Relaxed structures from a DFT study of benzotriazole adsorbed on TiN(111), with a full layer of O in the places of the next N, and H on one O in three

They can include metastable forms and reference structures, such as a clean host or a free molecule. Learned potentials proposed many of the starting structures, and made any amorphous part.

A slab (C6H9N39O24Ti48), relaxed in r2SCAN+rVV10 with the first 48 atoms held:
126
Lattice="10.3475 0 0 -5.1737 8.9612 0 0 0 31" pbc="T T F"
O 1.725 0 5
O 6.898 0 5
O -0.862 1.494 5
O 4.311 1.494 5
O 1.725 2.987 5
O 6.898 2.987 5
O -0.862 4.481 5
O 4.311 4.481 5
O -3.449 5.974 5
O 1.725 5.974 5
O -0.862 7.468 5
O 4.311 7.468 5
Ti 3.449 0 5.95
Ti 8.623 0 5.95
Ti 0.862 1.494 5.95
Ti 6.036 1.494 5.95
Ti -1.725 2.987 5.95
Ti 3.449 2.987 5.95
Ti 0.862 4.481 5.95
Ti 6.036 4.481 5.95
Ti -1.725 5.974 5.95
Ti 3.449 5.974 5.95
Ti -4.311 7.468 5.95
Ti 0.862 7.468 5.95
N 0 0 7.17
N 5.174 0 7.17
N 2.587 1.494 7.17
N 7.761 1.494 7.17
N 0 2.987 7.17
N 5.174 2.987 7.17
N -2.587 4.481 7.17
N 2.587 4.481 7.17
N 0 5.974 7.17
N 5.174 5.974 7.17
N -2.587 7.468 7.17
N 2.587 7.468 7.17
Ti 1.725 0 8.389
Ti 6.898 0 8.389
Ti -0.862 1.494 8.389
Ti 4.311 1.494 8.389
Ti 1.725 2.987 8.389
Ti 6.898 2.987 8.389
Ti -0.862 4.481 8.389
Ti 4.311 4.481 8.389
Ti -3.449 5.974 8.389
Ti 1.725 5.974 8.389
Ti -0.862 7.468 8.389
Ti 4.311 7.468 8.389
N 0.861 1.498 9.615
N 6.034 1.496 9.616
N -1.721 2.986 9.616
N 3.454 2.988 9.615
N 0.861 4.477 9.614
N 6.035 4.477 9.613
N -1.726 5.978 9.615
N 3.447 5.979 9.616
N -4.307 7.47 9.614
N 0.866 7.468 9.618
N -1.725 8.958 9.614
N 3.445 8.958 9.615
Ti 5.175 0 10.844
Ti 10.346 0.001 10.836
Ti 2.587 1.495 10.836
Ti 7.759 1.493 10.844
Ti -2.585 4.479 10.836
Ti 2.587 4.481 10.838
Ti -0.002 5.973 10.841
Ti 5.176 5.975 10.834
Ti -0.001 2.988 10.855
Ti 5.177 2.988 10.857
Ti -2.584 7.469 10.856
Ti 2.587 7.468 10.857
N -0.856 1.498 12.067
N 4.319 1.503 12.072
N 1.714 2.987 12.07
N 6.888 2.981 12.067
N -0.854 4.47 12.069
N 4.313 4.47 12.061
N -3.442 5.983 12.062
N 1.73 5.984 12.071
N -0.873 7.468 12.07
N 4.297 7.468 12.069
N -3.442 8.95 12.065
N 1.729 8.954 12.079
Ti 0.903 1.422 13.247
Ti 8.55 2.981 13.239
Ti 6.063 4.536 13.226
Ti -1.683 5.912 13.245
Ti 5.957 7.465 13.246
Ti 3.488 0.068 13.257
Ti 8.663 0.071 13.262
Ti 6.071 1.433 13.278
Ti 3.38 2.983 13.26
Ti 0.906 4.551 13.258
Ti 3.495 5.902 13.254
Ti 0.782 7.467 13.257
O 2.582 1.489 14.268
O 7.762 1.495 14.279
O 2.587 4.478 14.266
O 7.766 4.467 14.289
O -0.005 5.967 14.278
O 5.182 5.97 14.264
O -0.005 8.954 14.276
O 5.176 8.956 14.269
O 0.004 2.98 14.384
O 5.165 2.998 14.379
O -2.597 7.472 14.367
O 2.591 7.458 14.388
H 0.035 2.955 15.345
H 5.125 3.193 15.35
H -2.655 7.514 15.335
H 2.611 7.423 15.35
H 7.289 4.371 16.006
N 6.666 4.738 16.739
N 5.402 4.253 16.8
H -1.622 6.762 17.069
C 6.694 5.995 17.241
N 4.626 5.108 17.378
C -2.648 6.959 17.363
C 5.374 6.222 17.669
C -3.036 8.179 17.892
H 2.871 0.011 17.985
C 5.01 7.449 18.227
C -4.359 8.42 18.315
H 3.996 7.629 18.562
H 0.567 0.431 18.722

A slab (C6H9N39O24Ti48), relaxed in r2SCAN+rVV10 with the first 48 atoms held:
126
Lattice="10.3475 0 0 -5.1737 8.9612 0 0 0 31" pbc="T T F"
O 1.725 0 5
O 6.898 0 5
O -0.862 1.494 5
O 4.311 1.494 5
O 1.725 2.987 5
O 6.898 2.987 5
O -0.862 4.481 5
O 4.311 4.481 5
O -3.449 5.974 5
O 1.725 5.974 5
O -0.862 7.468 5
O 4.311 7.468 5
Ti 3.449 0 5.95
Ti 8.623 0 5.95
Ti 0.862 1.494 5.95
Ti 6.036 1.494 5.95
Ti -1.725 2.987 5.95
Ti 3.449 2.987 5.95
Ti 0.862 4.481 5.95
Ti 6.036 4.481 5.95
Ti -1.725 5.974 5.95
Ti 3.449 5.974 5.95
Ti -4.311 7.468 5.95
Ti 0.862 7.468 5.95
N 0 0 7.17
N 5.174 0 7.17
N 2.587 1.494 7.17
N 7.761 1.494 7.17
N 0 2.987 7.17
N 5.174 2.987 7.17
N -2.587 4.481 7.17
N 2.587 4.481 7.17
N 0 5.974 7.17
N 5.174 5.974 7.17
N -2.587 7.468 7.17
N 2.587 7.468 7.17
Ti 1.725 0 8.389
Ti 6.898 0 8.389
Ti -0.862 1.494 8.389
Ti 4.311 1.494 8.389
Ti 1.725 2.987 8.389
Ti 6.898 2.987 8.389
Ti -0.862 4.481 8.389
Ti 4.311 4.481 8.389
Ti -3.449 5.974 8.389
Ti 1.725 5.974 8.389
Ti -0.862 7.468 8.389
Ti 4.311 7.468 8.389
N 0.861 1.498 9.616
N 6.034 1.496 9.616
N -1.721 2.987 9.616
N 3.454 2.988 9.615
N 0.861 4.477 9.615
N 6.035 4.477 9.613
N -1.726 5.978 9.615
N 3.447 5.979 9.615
N -4.307 7.47 9.614
N 0.866 7.468 9.618
N -1.726 8.958 9.614
N 3.445 8.958 9.615
Ti 5.174 -0.001 10.844
Ti 10.345 0.001 10.836
Ti 2.587 1.495 10.835
Ti 7.758 1.494 10.844
Ti -2.585 4.48 10.837
Ti 2.587 4.481 10.838
Ti -0.003 5.973 10.841
Ti 5.175 5.975 10.833
Ti -0.002 2.989 10.856
Ti 5.176 2.988 10.857
Ti -2.584 7.469 10.856
Ti 2.587 7.468 10.856
N -0.857 1.499 12.068
N 4.318 1.503 12.072
N 1.714 2.987 12.07
N 6.887 2.981 12.068
N -0.855 4.471 12.071
N 4.312 4.47 12.061
N -3.442 5.983 12.063
N 1.729 5.984 12.071
N -0.874 7.468 12.071
N 4.296 7.468 12.068
N -3.443 8.95 12.065
N 1.728 8.954 12.078
Ti 0.903 1.422 13.247
Ti 8.548 2.983 13.242
Ti 6.061 4.535 13.225
Ti -1.684 5.911 13.247
Ti 5.955 7.465 13.244
Ti 3.488 0.068 13.257
Ti 8.662 0.071 13.262
Ti 6.07 1.433 13.277
Ti 3.38 2.983 13.26
Ti 0.906 4.551 13.258
Ti 3.494 5.902 13.253
Ti 0.781 7.467 13.257
O 2.581 1.489 14.268
O 7.761 1.494 14.279
O 2.587 4.478 14.265
O 7.763 4.47 14.294
O -0.005 5.968 14.278
O 5.18 5.97 14.263
O -0.006 8.954 14.276
O 5.175 8.956 14.269
O 0.003 2.98 14.384
O 5.164 2.995 14.375
O -2.6 7.472 14.37
O 2.59 7.459 14.388
H 0.032 2.958 15.346
H 5.134 3.191 15.347
H -2.676 7.527 15.335
H 2.61 7.427 15.35
H 7.265 4.459 16.007
N 6.615 4.793 16.733
N 5.381 4.237 16.781
H -1.79 6.922 17.136
C 6.568 6.042 17.255
N 4.552 5.037 17.363
C -2.832 7.058 17.408
C 5.233 6.188 17.674
C -3.292 8.244 17.956
H 2.57 0.11 18.076
C 4.795 7.382 18.251
C -4.63 8.403 18.368
H 3.77 7.496 18.582
H 0.24 0.39 18.795

A slab (C6H9N39O24Ti48), relaxed in r2SCAN+rVV10 with the first 48 atoms held:
126
Lattice="10.3475 0 0 -5.1737 8.9612 0 0 0 31" pbc="T T F"
O 1.725 0 5
O 6.898 0 5
O -0.862 1.494 5
O 4.311 1.494 5
O 1.725 2.987 5
O 6.898 2.987 5
O -0.862 4.481 5
O 4.311 4.481 5
O -3.449 5.974 5
O 1.725 5.974 5
O -0.862 7.468 5
O 4.311 7.468 5
Ti 3.449 0 5.95
Ti 8.623 0 5.95
Ti 0.862 1.494 5.95
Ti 6.036 1.494 5.95
Ti -1.725 2.987 5.95
Ti 3.449 2.987 5.95
Ti 0.862 4.481 5.95
Ti 6.036 4.481 5.95
Ti -1.725 5.974 5.95
Ti 3.449 5.974 5.95
Ti -4.311 7.468 5.95
Ti 0.862 7.468 5.95
N 0 0 7.17
N 5.174 0 7.17
N 2.587 1.494 7.17
N 7.761 1.494 7.17
N 0 2.987 7.17
N 5.174 2.987 7.17
N -2.587 4.481 7.17
N 2.587 4.481 7.17
N 0 5.974 7.17
N 5.174 5.974 7.17
N -2.587 7.468 7.17
N 2.587 7.468 7.17
Ti 1.725 0 8.389
Ti 6.898 0 8.389
Ti -0.862 1.494 8.389
Ti 4.311 1.494 8.389
Ti 1.725 2.987 8.389
Ti 6.898 2.987 8.389
Ti -0.862 4.481 8.389
Ti 4.311 4.481 8.389
Ti -3.449 5.974 8.389
Ti 1.725 5.974 8.389
Ti -0.862 7.468 8.389
Ti 4.311 7.468 8.389
N 0.861 1.497 9.616
N 6.037 1.497 9.617
N -1.721 2.987 9.616
N 3.453 2.987 9.615
N 0.859 4.477 9.612
N 6.034 4.477 9.613
N -1.726 5.978 9.615
N 3.446 5.979 9.616
N -4.308 7.469 9.616
N 0.867 7.47 9.616
N -1.726 8.958 9.614
N 3.448 8.959 9.615
Ti 0.001 0.001 10.843
Ti 5.172 0.002 10.842
Ti 2.589 1.491 10.838
Ti 7.763 1.493 10.845
Ti 2.585 4.48 10.834
Ti 7.759 4.48 10.836
Ti 0 5.975 10.836
Ti 5.173 5.974 10.836
Ti 0.001 2.987 10.858
Ti 5.172 2.987 10.855
Ti -2.586 7.47 10.856
Ti 2.588 7.471 10.857
N -0.863 1.502 12.071
N 4.318 1.5 12.068
N 1.713 2.986 12.063
N 6.89 2.986 12.072
N -0.858 4.468 12.067
N 4.319 4.473 12.062
N -3.444 5.985 12.066
N 1.73 5.983 12.067
N -0.874 7.467 12.069
N 4.297 7.468 12.072
N -3.444 8.951 12.071
N 1.731 8.95 12.075
Ti 0.883 1.434 13.242
Ti 3.378 2.99 13.23
Ti -1.683 5.904 13.248
Ti 3.488 0.066 13.252
Ti 8.664 0.071 13.268
Ti 6.073 1.426 13.258
Ti 8.555 2.988 13.272
Ti 0.898 4.544 13.255
Ti 6.079 4.55 13.25
Ti 3.487 5.9 13.251
Ti 0.781 7.468 13.254
Ti 5.954 7.466 13.252
O 2.581 1.484 14.297
O 7.755 1.491 14.276
O 2.585 4.471 14.267
O 7.755 4.482 14.27
O -0.002 5.969 14.262
O 5.17 5.967 14.269
O -5.172 8.956 14.275
O -0.005 8.96 14.277
O 0.002 2.992 14.375
O 5.172 2.999 14.368
O -2.589 7.459 14.385
O 2.583 7.457 14.387
H 0.147 3.109 15.35
H 5.171 3.094 15.333
H -2.583 7.416 15.346
H 2.57 7.417 15.35
H 2.317 1.918 16.003
N 2.276 2.647 16.731
N 1.17 3.427 16.78
H 5.094 2.051 17.14
C 3.327 3.32 17.255
C 4.683 3.019 17.411
N 1.438 4.546 17.365
C 2.775 4.543 17.676
C 5.471 4.017 17.959
H 6.534 3.844 18.08
C 3.581 5.527 18.253
C 4.929 5.251 18.37
H 3.159 6.467 18.585
H 5.592 5.994 18.797

A slab (C6H9N39O24Ti48), relaxed in r2SCAN+rVV10 with the first 48 atoms held:
126
Lattice="10.3475 0 0 -5.1737 8.9612 0 0 0 31" pbc="T T F"
O 1.725 0 5
O 6.898 0 5
O -0.862 1.494 5
O 4.311 1.494 5
O 1.725 2.987 5
O 6.898 2.987 5
O -0.862 4.481 5
O 4.311 4.481 5
O -3.449 5.974 5
O 1.725 5.974 5
O -0.862 7.468 5
O 4.311 7.468 5
Ti 3.449 0 5.95
Ti 8.623 0 5.95
Ti 0.862 1.494 5.95
Ti 6.036 1.494 5.95
Ti -1.725 2.987 5.95
Ti 3.449 2.987 5.95
Ti 0.862 4.481 5.95
Ti 6.036 4.481 5.95
Ti -1.725 5.974 5.95
Ti 3.449 5.974 5.95
Ti -4.311 7.468 5.95
Ti 0.862 7.468 5.95
N 0 0 7.17
N 5.174 0 7.17
N 2.587 1.494 7.17
N 7.761 1.494 7.17
N 0 2.987 7.17
N 5.174 2.987 7.17
N -2.587 4.481 7.17
N 2.587 4.481 7.17
N 0 5.974 7.17
N 5.174 5.974 7.17
N -2.587 7.468 7.17
N 2.587 7.468 7.17
Ti 1.725 0 8.389
Ti 6.898 0 8.389
Ti -0.862 1.494 8.389
Ti 4.311 1.494 8.389
Ti 1.725 2.987 8.389
Ti 6.898 2.987 8.389
Ti -0.862 4.481 8.389
Ti 4.311 4.481 8.389
Ti -3.449 5.974 8.389
Ti 1.725 5.974 8.389
Ti -0.862 7.468 8.389
Ti 4.311 7.468 8.389
N 0.86 1.498 9.616
N 6.034 1.497 9.615
N -1.72 2.989 9.617
N 3.453 2.987 9.616
N 0.86 4.478 9.616
N 6.035 4.477 9.613
N -1.725 5.977 9.617
N 3.447 5.978 9.615
N -4.307 7.467 9.615
N 0.865 7.467 9.616
N -1.727 8.957 9.613
N 3.445 8.958 9.612
Ti 2.585 1.493 10.838
Ti 7.759 1.495 10.837
Ti -2.587 4.481 10.843
Ti 2.588 4.48 10.841
Ti -0.002 5.973 10.845
Ti 5.172 5.972 10.836
Ti -0.003 8.96 10.836
Ti 5.17 8.959 10.834
Ti 0.003 2.988 10.857
Ti 5.177 2.991 10.856
Ti -2.585 7.468 10.856
Ti 2.588 7.467 10.856
N -0.856 1.503 12.068
N 4.315 1.5 12.068
N 1.711 2.988 12.072
N 6.888 2.984 12.068
N -0.858 4.474 12.079
N 4.317 4.468 12.069
N -3.44 5.978 12.066
N 1.728 5.981 12.069
N -0.877 7.466 12.074
N 4.297 7.466 12.064
N 1.731 8.95 12.065
N -3.441 8.955 12.061
Ti 6.078 1.423 13.247
Ti 6.078 4.539 13.244
Ti 3.483 5.907 13.243
Ti 5.975 7.473 13.221
Ti 3.489 0.058 13.267
Ti 8.667 0.068 13.255
Ti 0.903 1.419 13.254
Ti 3.368 2.984 13.251
Ti 8.542 2.989 13.255
Ti 0.905 4.551 13.264
Ti -1.688 5.915 13.279
Ti 0.785 7.469 13.251
O 5.174 0 14.268
O 2.584 1.488 14.266
O 7.76 1.486 14.269
O 2.59 4.479 14.278
O 7.753 4.478 14.278
O 0.004 5.972 14.277
O 5.179 5.958 14.285
O 5.169 8.95 14.265
O 0.001 2.976 14.388
O 5.172 2.977 14.384
O -2.598 7.48 14.382
O 2.584 7.475 14.368
H 5.17 2.933 15.345
H 2.57 7.528 15.337
H 0.012 2.935 15.35
H -2.748 7.618 15.351
H 5.535 6.306 15.99
N 5.509 7.016 16.734
N -3.816 7.901 16.812
H 2.754 6.149 17.031
C 4.387 7.573 17.248
N 0.97 0.014 17.413
C 3.063 7.137 17.357
C 4.809 8.834 17.704
C 2.17 8.039 17.911
H 1.126 7.763 17.997
C 9.071 0.757 18.286
C 7.755 0.346 18.367
H -0.959 1.728 18.644
H 7.013 1.009 18.795

A slab (C6H9N39O24Ti48), relaxed in rev-vdW-DF2 with the first 48 atoms held:
126
Lattice="10.362 0 0 -5.181 8.9737 0 0 0 31.0434" pbc="T T F"
O 1.727 0 5.007
O 6.908 0 5.007
O -0.863 1.496 5.007
O 4.317 1.496 5.007
O 1.727 2.991 5.007
O 6.908 2.991 5.007
O -0.863 4.487 5.007
O 4.317 4.487 5.007
O -3.454 5.982 5.007
O 1.727 5.982 5.007
O -0.863 7.479 5.007
O 4.317 7.479 5.007
Ti 3.454 0 5.958
Ti 8.635 0 5.958
Ti 0.863 1.496 5.958
Ti 6.045 1.496 5.958
Ti -1.727 2.991 5.958
Ti 3.454 2.991 5.958
Ti 0.863 4.487 5.958
Ti 6.045 4.487 5.958
Ti -1.727 5.982 5.958
Ti 3.454 5.982 5.958
Ti -4.317 7.479 5.958
Ti 0.863 7.479 5.958
N 0 0 7.18
N 5.181 0 7.18
N 2.591 1.496 7.18
N 7.772 1.496 7.18
N 0 2.991 7.18
N 5.181 2.991 7.18
N -2.591 4.487 7.18
N 2.591 4.487 7.18
N 0 5.982 7.18
N 5.181 5.982 7.18
N -2.591 7.479 7.18
N 2.591 7.479 7.18
Ti 1.727 0 8.401
Ti 6.908 0 8.401
Ti -0.863 1.496 8.401
Ti 4.317 1.496 8.401
Ti 1.727 2.991 8.401
Ti 6.908 2.991 8.401
Ti -0.863 4.487 8.401
Ti 4.317 4.487 8.401
Ti -3.454 5.982 8.401
Ti 1.727 5.982 8.401
Ti -0.863 7.479 8.401
Ti 4.317 7.479 8.401
N 0.863 1.501 9.629
N 6.043 1.498 9.629
N -1.723 2.991 9.629
N 3.459 2.993 9.628
N 0.862 4.484 9.628
N 6.043 4.483 9.626
N -1.728 5.987 9.628
N 3.452 5.988 9.629
N -4.313 7.481 9.627
N 0.867 7.479 9.631
N -1.728 8.971 9.628
N 3.45 8.971 9.628
Ti 5.183 5.984 10.848
Ti -0.002 0.001 10.851
Ti 5.182 0 10.859
Ti 2.591 1.498 10.851
Ti 7.77 1.496 10.858
Ti -0.001 2.993 10.87
Ti 5.184 2.992 10.871
Ti -2.588 4.487 10.851
Ti 2.591 4.488 10.853
Ti -0.002 5.982 10.855
Ti -2.587 7.48 10.871
Ti 2.591 7.479 10.871
N -0.857 1.501 12.081
N 4.325 1.506 12.087
N 1.717 2.992 12.085
N 6.898 2.985 12.081
N -0.855 4.477 12.084
N 4.318 4.477 12.075
N -3.447 5.992 12.076
N 1.732 5.993 12.086
N -0.875 7.479 12.085
N 4.303 7.479 12.083
N -3.447 8.963 12.08
N 1.731 8.967 12.093
Ti 6.069 4.542 13.24
Ti 3.492 0.068 13.275
Ti 8.674 0.072 13.279
Ti 0.904 1.426 13.264
Ti 6.077 1.437 13.295
Ti 3.387 2.988 13.279
Ti 8.563 2.986 13.257
Ti 0.907 4.557 13.275
Ti -1.686 5.921 13.261
Ti 3.5 5.912 13.271
Ti 0.783 7.478 13.274
Ti 5.966 7.475 13.262
O 2.585 1.492 14.295
O 7.773 1.498 14.305
O 2.591 4.486 14.292
O 7.777 4.474 14.316
O -0.005 5.977 14.304
O 5.189 5.979 14.289
O -5.179 8.969 14.295
O -0.005 8.968 14.302
O 0.004 2.985 14.409
O 5.173 3.003 14.403
O -2.602 7.482 14.395
O 2.594 7.47 14.413
H 0.033 2.961 15.381
H 5.152 3.198 15.39
H 2.611 7.441 15.386
H -2.662 7.524 15.373
H 7.325 4.415 16.009
N 5.445 4.216 16.842
N 6.7 4.745 16.775
H -1.654 6.831 17.135
C 6.694 5.993 17.313
C -2.691 6.992 17.44
N 4.647 5.035 17.457
C 5.368 6.168 17.767
C -3.11 8.191 18.007
H 2.785 0.036 18.109
C 4.973 7.376 18.362
C -4.438 8.379 18.458
H 3.952 7.515 18.719
H 0.47 0.366 18.897

A slab (C6H9N39O24Ti48), relaxed in vdW-DF2 with the first 48 atoms held:
126
Lattice="10.6041 0 0 -5.3021 9.1834 0 0 0 31.7688" pbc="T T F"
O 1.768 0 5.124
O 7.069 0 5.124
O -0.883 1.531 5.124
O 4.418 1.531 5.124
O 1.768 3.061 5.124
O 7.069 3.061 5.124
O -0.883 4.592 5.124
O 4.418 4.592 5.124
O -3.535 6.122 5.124
O 1.768 6.122 5.124
O -0.883 7.653 5.124
O 4.418 7.653 5.124
Ti 3.534 0 6.098
Ti 8.837 0 6.098
Ti 0.883 1.531 6.098
Ti 6.186 1.531 6.098
Ti -1.768 3.061 6.098
Ti 3.534 3.061 6.098
Ti 0.883 4.592 6.098
Ti 6.186 4.592 6.098
Ti -1.768 6.122 6.098
Ti 3.534 6.122 6.098
Ti -4.418 7.653 6.098
Ti 0.883 7.653 6.098
N 0 0 7.348
N 5.302 0 7.348
N 2.651 1.531 7.348
N 7.953 1.531 7.348
N 0 3.061 7.348
N 5.302 3.061 7.348
N -2.651 4.592 7.348
N 2.651 4.592 7.348
N 0 6.122 7.348
N 5.302 6.122 7.348
N -2.651 7.653 7.348
N 2.651 7.653 7.348
Ti 1.768 0 8.597
Ti 7.069 0 8.597
Ti -0.883 1.531 8.597
Ti 4.418 1.531 8.597
Ti 1.768 3.061 8.597
Ti 7.069 3.061 8.597
Ti -0.883 4.592 8.597
Ti 4.418 4.592 8.597
Ti -3.535 6.122 8.597
Ti 1.768 6.122 8.597
Ti -0.883 7.653 8.597
Ti 4.418 7.653 8.597
N 6.184 4.588 9.85
N 0.881 1.537 9.852
N 6.184 1.534 9.853
N -1.763 3.061 9.853
N 3.54 3.063 9.852
N 0.881 4.588 9.852
N -1.769 6.127 9.852
N 3.532 6.128 9.852
N -4.413 7.655 9.85
N 0.888 7.654 9.854
N -1.769 9.18 9.851
N 3.53 9.18 9.852
Ti 5.304 0 11.102
Ti 10.602 0.001 11.094
Ti 2.649 1.533 11.094
Ti 7.95 1.532 11.104
Ti -0.002 3.064 11.131
Ti 5.305 3.063 11.132
Ti -2.649 4.592 11.096
Ti 2.651 4.592 11.098
Ti -0.004 6.122 11.1
Ti 5.303 6.124 11.093
Ti -2.648 7.656 11.13
Ti 2.652 7.654 11.131
N -0.88 1.536 12.366
N 4.424 1.539 12.366
N 1.757 3.061 12.366
N 7.061 3.057 12.365
N -0.879 4.583 12.368
N 4.419 4.583 12.358
N -3.529 6.129 12.359
N 1.771 6.13 12.367
N -0.894 7.653 12.367
N 4.404 7.653 12.364
N -3.53 9.176 12.36
N 1.77 9.177 12.374
Ti 3.58 0.08 13.582
Ti 8.882 0.084 13.591
Ti 0.93 1.449 13.577
Ti 6.227 1.457 13.604
Ti 3.45 3.057 13.589
Ti 8.746 3.063 13.577
Ti 0.933 4.674 13.587
Ti 6.221 4.658 13.557
Ti -1.722 6.045 13.579
Ti 3.587 6.04 13.584
Ti 0.79 7.653 13.585
Ti 6.092 7.652 13.57
O 2.646 1.526 14.605
O 7.953 1.532 14.615
O 2.651 4.59 14.6
O 7.952 4.587 14.634
O -0.004 6.117 14.613
O 5.308 6.122 14.599
O -5.3 9.179 14.605
O -0.006 9.178 14.611
O 0.004 3.056 14.724
O 5.293 3.063 14.709
O 2.654 7.646 14.727
O -2.662 7.66 14.704
H 0.031 3.04 15.694
H 5.274 3.196 15.688
H 2.67 7.625 15.697
H -2.729 7.714 15.674
H 7.457 4.592 16.591
N 6.752 4.936 17.247
N 5.519 4.298 17.258
C 6.603 6.22 17.699
H -2.057 7.215 17.654
N 4.62 5.1 17.758
C -3.119 7.305 17.853
C 5.232 6.314 18.04
C -3.675 8.499 18.311
H 2.263 0.184 18.425
C 4.692 7.52 18.522
C 5.552 8.607 18.636
H 3.645 7.59 18.786
H -0.129 0.373 18.988
